Relaxed surfaces of GeIn4STe3 (Pa-3)

Miller indices refer to the conventional cell with roughly a = 12.8 Å. A slab's termination, or an adsorbate's site, needn't be the most stable one. Unless it was free, the lattice is the bulk crystal's, which may come from another functional.

A (100) slab (8 Ge, 32 In, 8 S and 24 Te atoms), relaxed in r2SCAN+rVV10 with the first 24 atoms held:
72
Lattice="12.8484 0 0 0 12.8484 0 0 0 25.9843" pbc="T T F"
Te 12.033 3.472 10.768
Te 7.24 9.896 10.768
Ge 7.714 5.134 11.702
Ge 11.558 11.558 11.702
S 5.401 1.023 11.969
S 1.023 7.448 11.969
Te 2.952 4.2 12.176
Te 3.472 10.624 12.176
In 2.918 0.602 12.275
In 3.506 7.026 12.275
In 5.707 3.506 12.39
In 0.717 9.93 12.39
In 12.131 2.918 13.594
In 7.142 9.343 13.594
In 9.343 5.822 13.71
In 9.93 12.246 13.71
Te 9.377 2.224 13.808
Te 9.896 8.648 13.808
S 11.825 5.401 14.016
S 7.448 11.825 14.016
Ge 1.29 1.29 14.282
Ge 5.134 7.714 14.282
Te 5.608 2.952 15.216
Te 0.816 9.377 15.216
In 9.022 0.667 7.047
In 10.25 7.091 7.047
Te 9.17 4.09 7.282
Te 10.102 10.514 7.282
S 11.809 0.87 7.479
In 11.8 3.321 7.547
S 7.463 7.294 7.479
In 7.472 9.745 7.547
Te 5.573 3.325 8.4
Te 0.851 9.749 8.4
Ge 0.765 4.712 8.843
Ge 5.66 11.136 8.843
In 3.004 3.429 9.419
In 3.42 9.853 9.419
Te 2.277 0.667 9.513
In 6.078 0.831 9.545
Te 4.147 7.091 9.513
In 0.347 7.255 9.545
In 12.294 0.612 9.94
In 6.979 7.036 9.94
In 9.062 3.56 10.061
In 10.211 9.984 10.061
Te 8.833 0.758 10.201
Te 10.44 7.182 10.201
Te 2.409 5.666 15.783
Te 4.015 12.09 15.783
In 2.637 2.865 15.923
In 3.787 9.289 15.923
In 5.87 5.812 16.044
In 0.555 12.236 16.044
In 12.502 5.593 16.439
In 6.771 12.017 16.439
Te 8.701 5.757 16.471
Te 10.572 12.181 16.471
In 9.428 2.995 16.565
In 9.845 9.419 16.565
Ge 7.189 1.713 17.142
Ge 12.084 8.137 17.142
Te 11.997 3.099 17.584
Te 7.275 9.523 17.584
In 5.376 3.103 18.437
In 1.048 9.528 18.437
S 5.385 5.554 18.506
S 1.039 11.978 18.506
Te 2.746 2.334 18.702
Te 3.678 8.758 18.702
In 2.598 5.757 18.937
In 3.826 12.182 18.937

A (221) slab (24 Ge, 96 In, 24 S and 72 Te atoms), relaxed in r2SCAN+rVV10 with the first 80 atoms held:
216
Lattice="18.1703 0 0 9.0852 27.2555 0 0 0 27.2555" pbc="T T F"
Te 25.106 27.168 11.441
Te 2.149 6.144 11.532
Ge 9.085 8.477 11.477
In 10.723 10.591 11.52
Te 16.292 12.192 11.511
Te 10.963 21.12 11.462
In 16.532 22.721 11.453
Ge 18.17 24.835 11.495
Te 24.862 20.261 11.705
S 10.532 3.993 11.828
In 20.66 8.955 11.844
Ge 20.888 17.873 11.916
In 6.514 9.036 11.96
In 10.641 23.938 11.97
Te 11.75 0.428 12.17
Te 14.51 3.626 12.244
In 18.743 19.303 12.422
In 14.561 19.38 12.536
Te 6.053 11.808 12.598
Te 9.6 17.131 12.59
S 22.713 24.16 12.604
Te 14.623 26.213 12.585
In 10.018 6.306 12.732
In 14.201 6.439 12.692
Te 10.081 13.075 12.759
Ge 13.628 14.831 12.777
In 20.224 15.434 12.791
In 16.199 15.57 12.753
In 4.543 5.484 12.962
Te 13.113 10.148 13.068
In 6.18 1.668 13.183
S 18.17 3.511 13.192
Ge 16.346 7.869 13.198
In 9.085 19.875 13.232
Te 1.511 0.043 13.257
In 22.795 19.097 13.339
S 15.075 21.748 13.287
Te 8.203 23.654 13.414
In 12.071 2.939 13.546
In 18.252 6.023 13.535
In 18.089 12.148 13.721
In 6.099 15.232 13.71
Te 19.053 21.772 13.842
In 22.631 26.329 13.917
Te 16.659 18.127 13.998
S 12.18 23.678 13.969
In 18.17 25.55 14.023
Ge 19.995 10.302 14.058
S 18.17 14.659 14.063
In 11.99 16.503 14.072
Te 5.058 8.022 14.188
In 13.628 12.686 14.293
In 1.972 2.601 14.503
In 16.117 2.737 14.464
Ge 4.543 3.339 14.479
Te 8.089 5.096 14.497
In 8.152 11.864 14.524
In 3.97 11.732 14.563
Te 8.57 1.039 14.665
Te 12.117 6.362 14.657
Te 12.632 19.213 14.67
S 22.713 21.266 14.651
In 12.695 26.045 14.719
In 26.683 26.123 14.834
Te 21.831 14.545 15.012
Te 6.421 17.742 15.086
Ge 15.452 0.298 15.339
In 11.656 9.134 15.296
In 16.614 21.488 15.286
In 15.681 9.216 15.411
S 7.638 14.177 15.428
Te 20.564 25.165 15.551
Te 20.048 5.978 15.745
In 7.447 7.579 15.736
Te 16.021 12.026 15.724
Ge 9.085 9.693 15.778
Te 20.32 18.257 15.815
Ge 9.085 20.59 15.76
In 10.723 22.705 15.803
Te 16.292 24.306 15.794
Ge 18.923 23.437 6.984
Te 10.999 8.75 7.067
In 10.158 11.857 7.081
Te 11.255 21.444 7.127
Ge 2.919 5.92 7.198
Te 6.86 8.183 7.201
In 12.285 24.384 7.216
S 19.491 18.887 7.553
Te 21.127 15.305 7.783
Te 14.394 14.188 8.026
Te 23.457 18.73 7.954
Ge 13.612 2.739 8.119
Te 9.313 4.715 8.136
Te 10.582 0.257 8.196
S 5.814 12.455 8.171
Te 15.435 26.774 8.232
In 16.708 24.226 8.257
Te 20.779 24.98 8.278
In 19.247 21.151 8.406
In 19.149 7.02 8.609
S 15.502 9.968 8.58
Ge 25.495 23.305 8.592
In 4.784 7.158 8.748
In 16.581 12.395 8.705
In 13.09 9.377 8.773
S 9.069 18.736 8.837
In 2.391 3.954 8.923
In 8.993 7.689 8.883
Te 10.612 15.1 8.929
In 18.965 13.944 9.019
In 23.711 21.372 9.012
In 16.013 3.669 9.15
In 13.026 20.724 9.109
In 9.164 21.341 9.14
S 18.402 2.558 9.237
Te 7.797 11.583 9.231
In 20.999 17.87 9.198
In 15.068 16.56 9.337
Te 16.545 6.399 9.393
S 11.926 11.567 9.539
In 11.826 4.269 9.589
Te 19.073 9.719 9.565
Te 14.31 23.205 9.562
Ge 10.975 25.321 9.643
In 7.265 3.542 9.716
In 4.697 14.069 9.701
In 0.369 0.203 10.134
In 6.993 17.906 10.062
In 13.207 26.74 10.148
In 17.603 27.013 10.091
In 13.708 1.2 10.248
Te 4.434 2.412 10.179
In 10.895 17.633 10.167
Te 17.654 16.267 10.3
Ge 13.449 18.419 10.291
Te 17.13 20.253 10.259
Te 12.61 7.071 10.422
S 4.54 9.182 10.379
In 12.716 13.869 10.408
Te 21.24 21.404 10.474
In 8.501 13.997 10.565
Te 6.406 5.886 10.896
In 16.597 9.321 10.914
Ge 6.415 15.516 11.084
In 20.666 24.1 11.115
In 24.805 24.249 11.057
Te 20.581 13.042 11.211
S 8.017 1.868 11.353
S 10.154 16.302 15.902
Te 15.76 5.128 16.044
In 24.76 21.326 16.14
Ge 11.755 2.654 16.171
In 20.621 21.177 16.199
In 19.744 8.849 16.341
Te 11.765 12.284 16.359
In 9.67 4.173 16.69
In 5.454 4.301 16.847
Te 5.561 11.1 16.833
Te 24.186 24.021 16.781
S 13.63 8.989 16.876
Te 18.686 1.904 16.956
In 22.633 16.971 17.007
Te 10.126 25.173 16.996
Ge 13.806 27.007 16.965
In 7.275 0.537 17.088
Te 13.736 15.758 17.076
In 17.801 17.967 17.122
In 14.049 18.685 17.107
In 11.177 0.264 17.193
In 9.653 18.413 17.165
In 10.905 14.628 17.539
In 13.474 4.102 17.554
Ge 16.281 20.105 17.613
S 6.245 6.603 17.717
Te 17.268 8.452 17.691
In 6.344 13.901 17.666
Te 12.946 22.221 17.694
In 3.102 1.61 17.918
Te 19.796 11.772 17.863
Te 10.373 6.588 18.024
S 17.938 15.612 18.018
In 15.342 0.3 18.058
In 20.328 14.501 18.106
In 18.091 24.084 18.115
In 14.229 24.701 18.146
In 17.375 4.226 18.236
In 21.715 24.054 18.244
Te 7.558 3.07 18.327
In 15.779 14.216 18.332
In 9.178 10.482 18.372
S 18.186 26.69 18.418
In 5.081 8.793 18.483
In 13.386 11.012 18.508
In 19.759 5.775 18.551
In 17.192 11.15 18.646
S 20.839 8.203 18.676
Ge 19.931 22.121 18.663
In 26.179 24.275 18.85
Te 11.82 18.652 19.024
Te 24.646 20.446 18.978
In 10.547 21.2 18.999
S 12.357 5.715 19.085
Te 8.857 13.455 19.12
Ge 22.729 15.431 19.136
Te 7.589 17.913 19.059
Te 3.776 3.983 19.23
Te 21.968 26.696 19.302
Te 15.214 2.865 19.472
S 25.935 26.539 19.703
In 14.97 21.042 20.039
Te 11.31 9.987 20.054
Ge 15.251 12.251 20.057
Te 16 23.982 20.128
In 8.012 6.313 20.174
Te 7.171 9.42 20.189
Ge 8.333 21.989 20.271

A (111) slab (16 Ge, 64 In, 16 S and 48 Te atoms), relaxed in r2SCAN+rVV10 with the first 60 atoms held:
144
Lattice="18.1703 0 0 9.0852 15.736 0 0 0 28.6355" pbc="T T F"
Te 15.777 0.787 11.48
Te 1.878 1.679 11.48
Te 9.6 13.27 11.48
In 7.447 3.222 11.906
In 11.656 4.838 11.906
In 22.14 7.537 11.909
In 8.152 7.675 11.906
In 13.628 8.53 11.909
In 18.743 15.405 11.909
In 15.681 4.885 12.04
In 24.269 11.137 12.04
In 14.561 15.449 12.04
S 18.17 10.491 12.225
Ge 9.085 5.245 12.523
In 19.727 4.253 12.735
In 11.99 12.262 12.735
In 22.795 14.957 12.735
In 0 0 12.844
Te 16.021 7.505 13.105
Te 21.831 10.122 13.105
Te 16.659 13.845 13.105
S 5.99 1.787 13.406
S 13.628 4.294 13.406
S 7.638 9.655 13.406
Te 9.967 1.659 13.947
Te 5.538 6.274 13.947
Te 11.75 7.803 13.947
Te 17.288 3.586 14.047
Te 24.591 13.179 14.047
Te 12.632 14.707 14.047
S 13.628 0.951 14.588
S 3.095 3.458 14.588
S 10.532 11.326 14.588
Te 19.681 7.136 14.889
Te 14.51 10.859 14.889
Te 20.32 13.476 14.889
In 9.085 5.245 15.15
In 7.529 0.993 15.259
In 13.546 6.024 15.259
In 6.18 8.719 15.259
Ge 0 0 15.471
S 18.17 10.491 15.77
In 11.574 0.36 15.955
In 3.61 5.532 15.955
In 12.071 9.844 15.955
In 15.599 0.407 16.088
In 1.638 2.023 16.088
In 17.597 5.576 16.086
In 22.713 12.452 16.086
In 10.018 13.306 16.088
In 14.201 13.444 16.086
Te 7.207 3.566 16.515
Te 11.478 4.458 16.515
Te 8.57 7.711 16.515
In 20.142 9.258 16.783
In 16.117 9.399 16.783
In 18.252 12.814 16.783
Ge 15.452 6.814 16.961
Ge 22.713 9.975 16.961
Ge 16.346 14.682 16.961
S 10.336 0.756 7.121
S 4.572 6.406 7.121
In 14.456 6.688 7.127
S 12.348 8.574 7.121
In 23.321 9.175 7.127
In 16.734 15.609 7.127
Ge 9.085 5.245 7.22
Te 14.377 0.364 7.461
Te 2.212 3.103 7.461
Te 10.666 12.269 7.461
S 0 0 8.37
In 9.898 2.938 8.433
In 6.68 5.695 8.433
In 10.677 7.103 8.433
In 18.17 10.491 8.369
In 21.098 5.509 8.756
In 12.392 10.446 8.756
In 21.021 15.517 8.756
Te 16.238 8.67 8.958
Te 20.713 9.727 8.958
Te 17.56 13.075 8.958
In 4.01 1.719 9.219
In 14.677 2.614 9.219
In 8.569 11.404 9.219
In 18.214 2.413 9.315
In 11.153 14.492 9.315
In 25.144 14.567 9.315
Ge 16.46 4.549 9.412
Ge 24.172 11.98 9.412
Ge 13.88 14.943 9.412
Te 8.099 1.232 10.045
Te 13.053 6.398 10.045
Te 6.103 8.106 10.045
Te 12.035 2.409 10.367
Te 5.154 4.109 10.367
Te 10.066 9.218 10.367
Ge 19.986 6.319 11.037
Ge 13.65 11.004 11.037
Ge 20.875 14.148 11.037
In 18.033 8.139 11.18
In 20.276 11.548 11.18
In 16.202 11.785 11.18
Te 4.195 1.07 17.178
Te 15.146 3.098 17.178
Te 7.915 11.568 17.178
Te 19.219 4.046 17.949
Te 12.065 12.804 17.949
Te 23.227 14.621 17.949
Ge 11.024 1.245 18.462
Ge 4.651 5.566 18.462
Ge 11.58 8.925 18.462
In 8.856 2.919 18.755
In 11.214 6.21 18.755
In 7.185 6.607 18.755
Te 18.559 7.953 18.783
Te 15.778 11.422 18.783
Te 20.173 12.096 18.783
In 13.383 2.351 19.245
In 4.43 2.971 19.245
In 9.443 10.414 19.245
Ge 0 0 19.316
In 16.921 3.288 19.427
In 25.032 13.01 19.427
In 12.557 15.173 19.427
In 15.327 6.412 19.668
In 23.125 10.067 19.668
In 16.06 14.993 19.668
S 9.085 5.245 19.781
In 21.078 7.104 19.76
In 13.784 9.666 19.76
In 19.65 14.702 19.76
In 18.17 10.491 20.191
Te 6.832 2.012 20.579
Te 13.012 4.911 20.579
Te 7.411 8.813 20.579
Te 15.98 1.062 20.786
Te 2.015 1.366 20.786
Te 9.26 13.308 20.786
S 17.053 5.183 20.886
S 23.326 12.177 20.886
S 14.132 14.112 20.886
Te 15.473 8.574 21.599
Te 21.178 9.113 21.599
Te 17.859 13.785 21.599

A (111) slab (16 Ge, 64 In, 16 S and 48 Te atoms), relaxed in r2SCAN+rVV10 with the first 66 atoms held:
144
Lattice="18.1703 0 0 9.0852 15.736 0 0 0 29.2767" pbc="T T F"
Ge 19.995 6.299 11.674
Ge 13.628 11.006 11.674
Ge 20.888 14.167 11.674
In 18.089 8.167 11.852
In 20.224 11.582 11.852
In 16.199 11.723 11.852
Te 15.777 0.787 12.121
Te 1.878 1.679 12.121
Te 9.6 13.27 12.121
In 7.447 3.222 12.548
In 11.656 4.838 12.548
In 22.14 7.537 12.55
In 8.152 7.675 12.548
In 13.628 8.53 12.55
In 18.743 15.405 12.55
In 15.681 4.885 12.681
In 24.269 11.137 12.681
In 14.561 15.449 12.681
S 18.17 10.491 12.866
Ge 9.085 5.245 13.164
In 19.727 4.253 13.376
In 11.99 12.262 13.376
In 22.795 14.957 13.376
In 0 0 13.486
Te 16.021 7.505 13.747
Te 21.831 10.122 13.747
Te 16.659 13.845 13.747
S 5.99 1.787 14.047
S 13.628 4.294 14.047
S 7.638 9.655 14.047
Te 9.967 1.659 14.588
Te 5.538 6.274 14.588
Te 11.75 7.803 14.588
Te 17.288 3.586 14.689
Te 24.591 13.179 14.689
Te 12.632 14.707 14.689
S 13.628 0.951 15.229
S 3.095 3.458 15.229
S 10.532 11.326 15.229
Te 19.681 7.136 15.53
Te 14.51 10.859 15.53
Te 20.32 13.476 15.53
In 9.085 5.245 15.791
In 7.529 0.993 15.901
In 13.546 6.024 15.901
In 6.18 8.719 15.901
Ge 0 0 16.113
S 18.17 10.491 16.411
In 11.574 0.36 16.596
In 3.61 5.532 16.596
In 12.071 9.844 16.596
In 15.599 0.407 16.729
In 1.638 2.023 16.729
In 17.597 5.576 16.727
In 22.713 12.452 16.727
In 10.018 13.306 16.729
In 14.201 13.444 16.727
Te 7.207 3.566 17.156
Te 11.478 4.458 17.156
Te 8.57 7.711 17.156
In 20.142 9.258 17.424
In 16.117 9.399 17.424
In 18.252 12.814 17.424
Ge 15.452 6.814 17.602
Ge 22.713 9.975 17.602
Ge 16.346 14.682 17.602
Te 18.921 6.967 7.082
Te 14.744 11.602 7.082
Te 20.846 12.902 7.082
S 10.46 0.901 7.711
S 4.635 6.227 7.711
S 12.16 8.609 7.711
Te 14.326 0.338 8.053
Te 2.215 3.16 8.053
In 18.17 10.491 8.147
Te 10.714 12.238 8.053
Ge 9.085 5.245 8.761
S 0 0 8.917
In 17.021 6.285 8.874
In 22.387 11.598 8.874
In 15.103 13.589 8.874
In 20.749 5.898 9.041
In 12.904 10.553 9.041
In 20.858 15.02 9.041
In 9.942 2.741 9.209
In 6.488 5.756 9.209
In 10.826 7.239 9.209
In 4.032 2.012 9.835
In 14.412 2.486 9.835
Te 16.208 8.813 9.753
Te 20.605 9.63 9.753
In 8.812 11.238 9.835
Te 17.698 13.029 9.753
In 18.387 2.346 9.886
In 11.008 14.375 9.886
In 25.115 14.751 9.886
Ge 16.422 4.115 10.24
Ge 24.565 12.164 10.24
Ge 13.523 15.192 10.24
Te 8.017 1.168 10.719
Te 13.15 6.359 10.719
Te 6.088 8.209 10.719
Te 11.991 2.329 11.22
Te 5.107 4.187 11.22
Te 10.158 9.22 11.22
Te 3.978 1.059 18.056
Te 15.264 2.916 18.056
Te 8.013 11.761 18.056
Te 19.238 4.077 18.558
Te 12.082 12.773 18.558
Te 23.191 14.622 18.558
Ge 10.833 1.13 19.036
Ge 4.647 5.789 19.036
Ge 11.775 8.817 19.036
In 12.844 2.76 19.442
In 8.868 2.899 19.39
In 5.053 3.233 19.442
In 11.225 6.23 19.39
In 7.162 6.606 19.39
In 9.358 9.743 19.442
Te 18.642 7.952 19.524
Te 15.736 11.351 19.524
Te 20.133 12.169 19.524
In 17.314 2.504 20.067
In 25.515 13.742 20.067
In 11.682 15.226 20.067
In 15.483 5.961 20.236
In 23.437 10.428 20.236
In 15.591 15.083 20.236
S 9.085 5.245 20.36
In 21.237 7.392 20.402
In 13.953 9.384 20.402
In 19.32 14.696 20.402
Ge 0 0 20.515
In 18.17 10.491 21.13
Te 6.87 2.085 21.224
Te 12.929 4.907 21.224
Te 7.456 8.744 21.224
S 16.795 4.345 21.566
S 24.18 12.373 21.566
S 13.535 14.755 21.566
Te 15.494 8.079 22.194
Te 21.597 9.379 22.194
Te 17.42 14.014 22.194

A (111) slab (16 Ge, 64 In, 16 S and 48 Te atoms), relaxed in r2SCAN+rVV10 with the first 66 atoms held:
144
Lattice="18.1703 0 0 9.0852 15.736 0 0 0 29.2767" pbc="T T F"
Ge 19.995 6.299 11.674
Ge 13.628 11.006 11.674
Ge 20.888 14.167 11.674
In 18.089 8.167 11.852
In 20.224 11.582 11.852
In 16.199 11.723 11.852
Te 15.777 0.787 12.121
Te 1.878 1.679 12.121
Te 9.6 13.27 12.121
In 7.447 3.222 12.548
In 11.656 4.838 12.548
In 22.14 7.537 12.55
In 8.152 7.675 12.548
In 13.628 8.53 12.55
In 18.743 15.405 12.55
In 15.681 4.885 12.681
In 24.269 11.137 12.681
In 14.561 15.449 12.681
S 18.17 10.491 12.866
Ge 9.085 5.245 13.164
In 19.727 4.253 13.376
In 11.99 12.262 13.376
In 22.795 14.957 13.376
In 0 0 13.486
Te 16.021 7.505 13.747
Te 21.831 10.122 13.747
Te 16.659 13.845 13.747
S 5.99 1.787 14.047
S 13.628 4.294 14.047
S 7.638 9.655 14.047
Te 9.967 1.659 14.588
Te 5.538 6.274 14.588
Te 11.75 7.803 14.588
Te 17.288 3.586 14.689
Te 24.591 13.179 14.689
Te 12.632 14.707 14.689
S 13.628 0.951 15.229
S 3.095 3.458 15.229
S 10.532 11.326 15.229
Te 19.681 7.136 15.53
Te 14.51 10.859 15.53
Te 20.32 13.476 15.53
In 9.085 5.245 15.791
In 7.529 0.993 15.901
In 13.546 6.024 15.901
In 6.18 8.719 15.901
Ge 0 0 16.113
S 18.17 10.491 16.411
In 11.574 0.36 16.596
In 3.61 5.532 16.596
In 12.071 9.844 16.596
In 15.599 0.407 16.729
In 1.638 2.023 16.729
In 17.597 5.576 16.727
In 22.713 12.452 16.727
In 10.018 13.306 16.729
In 14.201 13.444 16.727
Te 7.207 3.566 17.156
Te 11.478 4.458 17.156
Te 8.57 7.711 17.156
In 20.142 9.258 17.424
In 16.117 9.399 17.424
In 18.252 12.814 17.424
Ge 15.452 6.814 17.602
Ge 22.713 9.975 17.602
Ge 16.346 14.682 17.602
Te 18.906 7.1 7.114
Te 14.866 11.549 7.114
Te 20.739 12.823 7.114
S 10.444 0.871 7.698
S 4.617 6.256 7.698
S 12.195 8.609 7.698
Te 14.316 0.317 8.045
Te 2.202 3.179 8.045
Te 10.738 12.239 8.045
In 18.17 10.491 8.414
S 0 0 8.904
In 17.017 6.249 8.859
In 22.42 11.613 8.859
In 15.074 13.61 8.859
In 20.754 5.911 9.041
In 12.912 10.543 9.041
In 20.845 15.018 9.041
In 9.927 2.768 9.141
In 6.519 5.755 9.141
In 10.81 7.213 9.141
Ge 9.085 5.245 9.785
Te 16.195 8.804 9.761
Te 20.619 9.624 9.761
Te 17.697 13.045 9.761
In 4.022 2.054 9.86
In 18.393 2.34 9.886
In 14.381 2.456 9.86
In 8.853 11.226 9.86
In 11 14.373 9.886
In 25.118 14.759 9.886
Ge 16.409 4.085 10.243
Ge 24.598 12.168 10.243
Ge 13.504 15.219 10.243
Te 8.021 1.155 10.727
Te 13.159 6.368 10.727
Te 6.075 8.212 10.727
Te 11.964 2.313 11.224
Te 5.107 4.219 11.224
Te 10.185 9.204 11.224
Te 3.978 1.027 18.053
Te 15.292 2.932 18.053
Te 7.985 11.777 18.053
Te 19.235 4.09 18.55
Te 12.095 12.769 18.55
Te 23.181 14.613 18.55
Ge 10.846 1.16 19.033
Ge 4.667 5.763 19.033
Ge 11.743 8.813 19.033
In 12.874 2.789 19.417
In 8.862 2.906 19.39
In 5.064 3.192 19.417
In 11.223 6.222 19.39
In 7.17 6.608 19.39
In 9.318 9.755 19.417
Ge 0 0 19.492
Te 18.644 7.936 19.516
Te 15.722 11.358 19.516
Te 20.146 12.178 19.516
In 17.328 2.477 20.136
In 25.531 13.768 20.136
In 11.652 15.227 20.136
In 15.496 5.964 20.235
In 23.428 10.438 20.235
In 15.587 15.071 20.235
S 9.085 5.245 20.373
In 21.267 7.371 20.418
In 13.92 9.368 20.418
In 19.323 14.732 20.418
In 18.17 10.491 20.863
Te 6.883 2.066 21.232
Te 12.94 4.928 21.232
Te 7.433 8.742 21.232
S 16.812 4.375 21.579
S 24.146 12.372 21.579
S 13.553 14.725 21.579
Te 15.602 8.158 22.163
Te 21.475 9.432 22.163
Te 17.434 13.882 22.163

A (201) slab (16 Ge, 64 In, 16 S and 48 Te atoms), relaxed in r2SCAN+rVV10 with the first 56 atoms held:
144
Lattice="12.8484 0 0 0 28.7298 0 0 0 25.9588" pbc="T T F"
Te 7.24 18 10.874
Te 4.2 20.934 10.946
Ge 11.558 16.096 10.966
In 0.602 21.037 10.959
S 1.023 1.373 11.085
Te 7.24 4.1 11.106
In 3.506 0.859 11.17
Te 9.377 12.011 11.278
Te 10.624 20.702 11.41
In 7.026 20.774 11.485
In 5.822 7.956 11.601
Te 2.224 8.028 11.676
Te 3.472 16.719 11.808
In 9.343 27.87 11.915
Te 5.608 24.63 11.979
S 11.825 27.357 12.001
In 12.246 7.693 12.126
Te 8.648 7.796 12.14
Ge 1.29 12.634 12.12
Te 5.608 10.73 12.212
In 0.717 17.244 12.31
In 2.807 24.239 12.436
In 9.93 14.583 12.454
In 0.717 3.405 12.572
Te 3.472 4.122 12.692
Ge 11.558 5.169 12.685
In 2.807 10.599 12.798
S 7.448 14.823 12.916
S 1.023 19.653 13.043
In 9.231 23.877 13.161
Ge 5.134 0.577 13.274
Te 9.896 1.624 13.267
In 7.142 2.341 13.387
In 9.231 10.237 13.523
In 3.506 19.893 13.505
In 7.142 17.231 13.649
Te 12.033 23.746 13.747
Ge 7.714 21.842 13.839
Te 2.224 26.68 13.819
In 5.822 26.783 13.832
In 2.918 6.605 14.043
S 5.401 7.119 13.958
Te 12.033 9.846 13.979
Te 9.896 17.757 14.151
Te 8.648 26.448 14.283
In 12.246 26.52 14.358
In 0.602 13.701 14.474
Te 4.2 13.774 14.549
Te 2.952 22.465 14.681
In 9.93 4.887 14.788
Te 0.816 1.646 14.852
S 7.448 4.373 14.874
In 7.026 13.439 14.999
Te 10.624 13.542 15.013
Ge 5.134 18.38 14.993
Te 0.816 16.476 15.085
S 7.401 3.224 7.132
Ge 4.857 17.767 7.204
Te 9.841 19.404 7.512
Ge 7.534 10.16 7.784
Te 11.87 12.278 7.902
S 5.284 24.495 7.897
Te 2.213 15.099 7.951
In 6.939 19.307 8.003
Te 12.386 27.089 7.971
Te 8.813 15.133 8.087
In 7.304 5.393 8.209
In 8.989 12.361 8.171
Te 9.9 6.358 8.291
Te 10.62 2.439 8.384
Te 2.954 11.174 8.432
In 6.105 15.785 8.508
In 10.08 28.328 8.588
In 3.765 8.671 8.697
Te 4.032 2.285 8.793
In 12.51 14.822 8.89
Te 0.963 5.341 9.037
Te 0.794 19.084 8.991
In 3.16 24.318 8.984
In 0.409 2.683 9.105
S 7.108 21.676 9.11
In 9.564 21.786 9.107
In 6.873 1.955 9.189
Ge 5.282 6.678 9.346
In 5.759 11.472 9.362
In 3.498 18.417 9.422
In 9.219 8.932 9.545
Te 3.23 27.297 9.473
In 5.848 26.263 9.552
Ge 7.735 28.182 9.762
In 3.551 4.829 9.948
S 11.799 9.039 10.017
S 5.394 13.892 10.045
In 10.12 18.152 10.138
Te 9.47 24.513 10.218
In 12.157 25.491 10.285
In 10.073 4.554 10.528
In 2.904 14.199 10.544
Ge 1.156 23.601 10.514
In 12.165 11.471 10.67
In 5.741 23.004 15.289
In 3.649 1.192 15.431
Ge 7.58 10.875 15.445
In 9.328 20.277 15.415
In 5.733 8.985 15.674
Te 3.046 9.963 15.741
In 3.696 16.323 15.821
S 11.819 20.583 15.914
S 5.375 25.437 15.942
In 9.975 0.917 16.011
Ge 1.31 6.294 16.197
In 12.272 8.213 16.406
In 2.794 25.544 16.414
Te 9.654 7.179 16.486
In 9.923 16.059 16.537
In 12.183 23.004 16.596
Ge 11.707 27.798 16.613
In 0.449 3.791 16.77
S 0.683 12.799 16.849
Te 7.388 0.405 16.922
In 6.834 3.063 16.854
In 3.14 12.69 16.851
In 9.585 10.157 16.975
Te 7.219 15.392 16.968
In 6.086 19.654 17.068
Te 10.456 3.461 17.166
In 10.189 25.804 17.262
In 3.655 6.148 17.371
In 12.53 18.69 17.45
Te 9.378 23.302 17.527
Te 4.196 3.307 17.575
In 0.879 0.353 17.749
Te 3.476 28.118 17.668
In 2.565 22.114 17.788
Te 2.388 19.343 17.872
Te 5.961 7.387 17.988
In 0.515 15.169 17.956
Te 8.638 19.377 18.008
S 11.709 9.981 18.062
Te 5.446 22.198 18.057
Ge 1.11 24.315 18.175
Te 3.417 15.071 18.447
S 0.977 2.522 18.827
Ge 11.281 16.708 18.755
